Relaxed structures: P63/mmc Pm(0001) on C2/m NbAs2(001)

8 cells of Pm(0001) on 6 of NbAs2(001), with [14-50] along [1-50]; the film is strained by +2.9% and +0.1% in the plane and −1.6% along its normal. The learned potential PET-MAD placed the film on the substrate, for up to three pairs of terminations. DFT then relaxed up to 6 Å on each side of the interface, with the rest of the substrate held and the rest of the film rigid, and the same atoms of each slab alone.

The interface (As48Nb24Pm32), relaxed in r2SCAN+rVV10:
104
Lattice="8.5113 4.6809 0 -3.4045 9.3619 0 0 0 38.4" pbc="T T F"
As 0.001 3.138 7.592
As 3.405 3.138 7.592
As -1.702 7.819 7.592
As 1.703 7.819 7.592
As 5.107 7.819 7.592
As 3.405 12.5 7.592
Nb 1.703 1.639 8.982
Nb 0.001 6.32 8.982
Nb 3.405 6.32 8.982
Nb 6.81 6.32 8.982
Nb 1.703 11.001 8.982
Nb 5.108 11.001 8.982
As 1.706 4.295 9.537
As 5.11 4.295 9.537
As 0.003 8.976 9.537
As 3.408 8.976 9.537
As 6.812 8.976 9.537
As 5.11 13.657 9.537
As 0 2.13 11.081
As 3.405 2.13 11.081
As -1.702 6.811 11.081
As 1.702 6.811 11.081
As 5.107 6.811 11.081
As 3.405 11.492 11.081
Nb 0.001 4.801 11.673
Nb 3.405 4.801 11.673
Nb 6.81 4.801 11.673
Nb -1.701 9.482 11.673
Nb 1.703 9.482 11.673
Nb 5.108 9.482 11.673
As 1.702 3.963 13.538
As 5.107 3.963 13.538
As 0 8.644 13.538
As 3.404 8.644 13.538
As 6.809 8.644 13.538
As 5.107 13.325 13.538
As 1.702 1.551 13.926
As 0 6.232 13.926
As 3.404 6.232 13.926
As 6.809 6.232 13.926
As 1.702 10.912 13.926
As 5.107 10.913 13.926
Nb -0.032 0.707 15.804
Nb -1.7 5.392 15.795
Nb 1.711 5.391 15.796
Nb 5.096 5.393 15.801
Nb 0.015 10.059 15.837
Nb 3.385 10.068 15.82
As 3.361 12.728 16.343
As -0.007 3.377 16.383
As 3.387 3.379 16.366
As -1.67 8.069 16.416
As 5.12 8.057 16.397
As 1.691 8.054 16.461
As 1.684 1.292 17.819
As 3.446 5.947 17.841
As -0.019 6.035 17.818
As 6.78 5.982 17.934
As 5.131 10.647 17.867
As 1.716 10.563 17.961
Nb 5.016 13.3 18.274
Nb 5.112 3.871 18.384
Nb 1.632 4.022 18.407
Nb 6.845 8.692 18.426
Nb 3.49 8.621 18.465
Nb -0.01 8.588 18.598
As 3.209 3.132 20.152
As 1.952 7.709 20.26
Pm 0.402 1.43 20.405
As 5.25 8.382 20.397
As 6.813 3.815 20.542
As -0.074 4.386 20.545
Pm 5.708 11.214 20.691
Pm 4.341 5.728 20.764
Pm 1.567 10.607 21.045
As -1.003 8.925 21.168
Pm 0.391 6.711 22.282
Pm 1.959 3.671 22.61
Pm 6.894 7.579 22.626
Pm 3.606 8.637 22.66
Pm 3.536 13.057 23.56
Pm -1.348 9.365 24.073
Pm 4.671 6.468 24.934
Pm 6.024 10.267 24.893
Pm 2.056 9.711 25.157
Pm -0.069 2.629 25.362
Pm 3.551 3.212 25.382
Pm 1.18 6.164 25.358
Pm 2.168 1.675 27.968
Pm -0.172 4.601 27.968
Pm 3.445 5.186 27.968
Pm 7.062 5.771 27.968
Pm -2.513 7.526 27.968
Pm 1.105 8.112 27.968
Pm 4.722 8.697 27.968
Pm 2.381 11.622 27.968
Pm 0.175 2.456 30.757
Pm 3.792 3.041 30.757
Pm 1.452 5.967 30.757
Pm 5.069 6.552 30.757
Pm -0.889 8.893 30.757
Pm 2.729 9.478 30.757
Pm 6.346 10.063 30.757
Pm 4.005 12.988 30.757

The strained slab of P63/mmc Pm(0001) alone (Pm32), relaxed in r2SCAN+rVV10:
32
Lattice="8.5113 4.6809 0 -3.4045 9.3619 0 0 0 22.4" pbc="T T F"
Pm 1.889 1.542 6.929
Pm 3.167 5.058 6.938
Pm 4.439 8.577 6.928
Pm 5.731 12.08 6.939
Pm -0.404 4.415 7.022
Pm 6.84 5.609 7.003
Pm 0.868 7.952 7.018
Pm 2.152 11.451 7.016
Pm 3.527 2.962 9.722
Pm 4.818 6.475 9.712
Pm -1.147 8.817 9.732
Pm 6.082 9.981 9.724
Pm -0.07 2.35 9.763
Pm 1.199 5.869 9.77
Pm 2.486 9.373 9.76
Pm 3.75 12.89 9.765
Pm 1.906 1.528 12.758
Pm -0.435 4.454 12.758
Pm 3.183 5.039 12.758
Pm 6.8 5.624 12.758
Pm 0.842 7.964 12.758
Pm 4.459 8.549 12.758
Pm 2.119 11.475 12.758
Pm 5.736 12.06 12.758
Pm -0.087 2.309 15.547
Pm 3.53 2.894 15.547
Pm 1.189 5.819 15.547
Pm 4.807 6.405 15.547
Pm -1.151 8.745 15.547
Pm 2.466 9.33 15.547
Pm 6.083 9.915 15.547
Pm 3.743 12.841 15.547

The interface (As48Nb24Pm32), relaxed in r2SCAN+rVV10:
104
Lattice="8.5113 4.6809 0 -3.4045 9.3619 0 0 0 35.84" pbc="T T F"
As 0.001 5.404 6.516
As 3.406 5.404 6.516
As 6.81 5.404 6.516
As -1.701 10.085 6.516
As 1.703 10.085 6.516
As 5.108 10.085 6.516
As 0.001 2.425 6.974
As 3.406 2.425 6.974
As -1.701 7.106 6.974
As 1.703 7.106 6.974
As 5.108 7.106 6.974
As 3.406 11.787 6.974
Nb 1.701 1.637 8.997
Nb -0.001 6.318 8.997
Nb 3.403 6.318 8.997
Nb 6.808 6.318 8.997
Nb 1.701 10.999 8.997
Nb 5.105 10.999 8.997
As 1.704 4.31 9.51
As 5.109 4.31 9.51
As 0.002 8.991 9.51
As 3.407 8.991 9.51
As 6.811 8.991 9.51
As 5.109 13.672 9.51
As -0.003 2.135 11.069
As 3.402 2.135 11.069
As -1.705 6.816 11.069
As 1.699 6.816 11.069
As 5.104 6.816 11.069
As 3.402 11.496 11.069
Nb 0 4.796 11.627
Nb 3.404 4.796 11.627
Nb 6.809 4.796 11.627
Nb -1.702 9.477 11.627
Nb 1.702 9.477 11.627
Nb 5.107 9.477 11.627
As 1.702 3.963 13.499
As 5.107 3.963 13.499
As 0 8.644 13.499
As 3.404 8.644 13.499
As 6.809 8.644 13.499
As 5.107 13.325 13.499
As 1.704 1.509 13.9
As -0.002 6.18 13.908
As 3.406 6.183 13.899
As 6.808 6.188 13.9
As 1.71 10.867 13.909
As 5.112 10.864 13.912
Nb 0.01 0.743 15.795
Nb -1.698 5.423 15.821
Nb 1.713 5.428 15.808
Nb 5.108 5.418 15.807
Nb 0.001 10.095 15.798
Nb 3.408 10.101 15.821
As 0.039 3.341 16.007
As 3.424 3.335 16.014
As -1.716 8.018 16.01
As 1.694 8.005 15.957
As 5.133 8.012 15.989
As 3.41 12.691 16.02
Nb 3.391 7.66 17.831
Nb 1.761 3.022 17.93
Nb 5.11 2.959 17.939
Nb -0.047 7.634 17.852
Nb 6.857 7.65 17.886
Nb 5.07 12.319 17.928
As 3.437 5.117 18.248
As 6.625 5.099 18.215
As 1.56 9.678 18.194
As -2.068 9.839 18.231
As 0.007 5.054 18.296
As 5.062 9.659 18.306
Pm 1.702 6.558 20.4
Pm -1.843 6.136 20.497
Pm 5.214 7.273 20.482
Pm 0.316 3.06 20.621
Pm -0.491 9.663 20.559
Pm 3.133 10.339 20.553
Pm 4.002 3.668 20.787
Pm 7.678 4.332 20.777
Pm 3.379 8.032 23.523
Pm 0.914 0.995 23.587
Pm 2.08 4.536 23.599
Pm 5.717 5.133 23.585
Pm -0.221 7.443 23.56
Pm 6.983 8.612 23.553
Pm 1.112 10.937 23.586
Pm 4.702 11.509 23.601
Pm 2.392 2.473 26.466
Pm 0.052 5.398 26.466
Pm 3.669 5.983 26.466
Pm 7.286 6.569 26.466
Pm -2.289 8.324 26.466
Pm 1.329 8.909 26.466
Pm 4.946 9.494 26.466
Pm 2.605 12.42 26.466
Pm 0.768 1.107 29.255
Pm 2.045 4.617 29.255
Pm 5.662 5.202 29.255
Pm -0.295 7.543 29.255
Pm 3.322 8.128 29.255
Pm 6.939 8.713 29.255
Pm 0.981 11.054 29.255
Pm 4.598 11.639 29.255

The interface (As48Nb24Pm32), relaxed in r2SCAN+rVV10:
104
Lattice="8.5113 4.6809 0 -3.4045 9.3619 0 0 0 35.84" pbc="T T F"
As 1.692 1.172 6.661
As -0.01 5.853 6.661
As 3.395 5.853 6.661
As 6.799 5.853 6.661
As 1.692 10.534 6.661
As 5.097 10.534 6.661
Nb 0 3.282 7
Nb 3.404 3.282 7
Nb -1.703 7.963 7
Nb 1.702 7.963 7
Nb 5.106 7.963 7
Nb 3.404 12.644 7
As 1.702 3.015 8.883
As 5.106 3.015 8.883
As -0.001 7.696 8.883
As 3.404 7.696 8.883
As 6.808 7.696 8.883
As 5.106 12.377 8.883
Nb -0.001 0.925 9.044
Nb -1.703 5.606 9.044
Nb 1.701 5.606 9.044
Nb 5.106 5.606 9.044
Nb -0.001 10.287 9.044
Nb 3.404 10.287 9.044
As -0.001 4.829 10.976
As 3.403 4.829 10.976
As 6.808 4.829 10.976
As -1.703 9.51 10.976
As 1.701 9.51 10.976
As 5.106 9.51 10.976
As 0 2.384 11.38
As 3.404 2.384 11.38
As -1.702 7.064 11.38
As 1.702 7.064 11.38
As 5.107 7.064 11.38
As 3.404 11.745 11.38
Nb 1.702 1.55 13.253
Nb 0 6.231 13.253
Nb 3.405 6.231 13.253
Nb 6.809 6.231 13.253
Nb 1.702 10.912 13.253
Nb 5.107 10.912 13.253
As 1.711 4.224 13.864
As 5.121 4.219 13.862
As -0.023 8.908 13.874
As 3.395 8.91 13.868
As 6.822 8.911 13.868
As 5.106 13.584 13.875
As -0.002 2.146 15.3
As 3.384 2.141 15.285
As -1.693 6.83 15.304
As 1.718 6.839 15.292
As 5.124 6.835 15.287
As 3.392 11.502 15.3
Nb 0.06 4.81 15.938
Nb 3.449 4.819 15.914
Nb 1.662 9.495 15.931
Nb 5.123 9.489 15.915
Nb 6.799 4.812 15.95
Nb -1.754 9.502 15.975
As 1.911 3.886 17.724
As 6.896 8.613 17.719
As 5.158 3.904 17.768
As 3.364 8.764 17.812
As -0.091 8.707 17.901
As 5.028 13.305 17.895
As 0.131 6.299 18.106
As 3.404 6.335 18.112
As 1.554 10.901 18.143
As 5.178 10.876 18.099
As 1.501 1.558 18.236
As 6.624 6.221 18.219
Pm 0.384 4.072 20.025
Pm 5.341 8.242 20.053
Pm -1.721 7.311 20.182
Pm 1.844 7.72 20.153
Pm 4.251 4.818 20.399
Pm 3.268 11.257 20.374
Pm 8.018 5.372 20.591
Pm -0.254 10.614 20.561
Pm 3.901 6.944 23.229
Pm 7.455 7.519 23.213
Pm 2.527 3.422 23.284
Pm 6.185 3.938 23.304
Pm 0.313 6.319 23.261
Pm -2.03 9.195 23.32
Pm 1.611 9.793 23.3
Pm 5.229 10.416 23.283
Pm 0.594 4.203 26.162
Pm 4.212 4.788 26.162
Pm 7.829 5.373 26.162
Pm -1.746 7.128 26.162
Pm 1.871 7.713 26.162
Pm 5.488 8.298 26.162
Pm -0.47 10.639 26.162
Pm 3.148 11.224 26.162
Pm 0.942 2.058 28.951
Pm 4.559 2.643 28.951
Pm -1.399 4.983 28.951
Pm 2.218 5.569 28.951
Pm 5.836 6.154 28.951
Pm -0.122 8.494 28.951
Pm 3.495 9.079 28.951
Pm 4.772 12.59 28.951
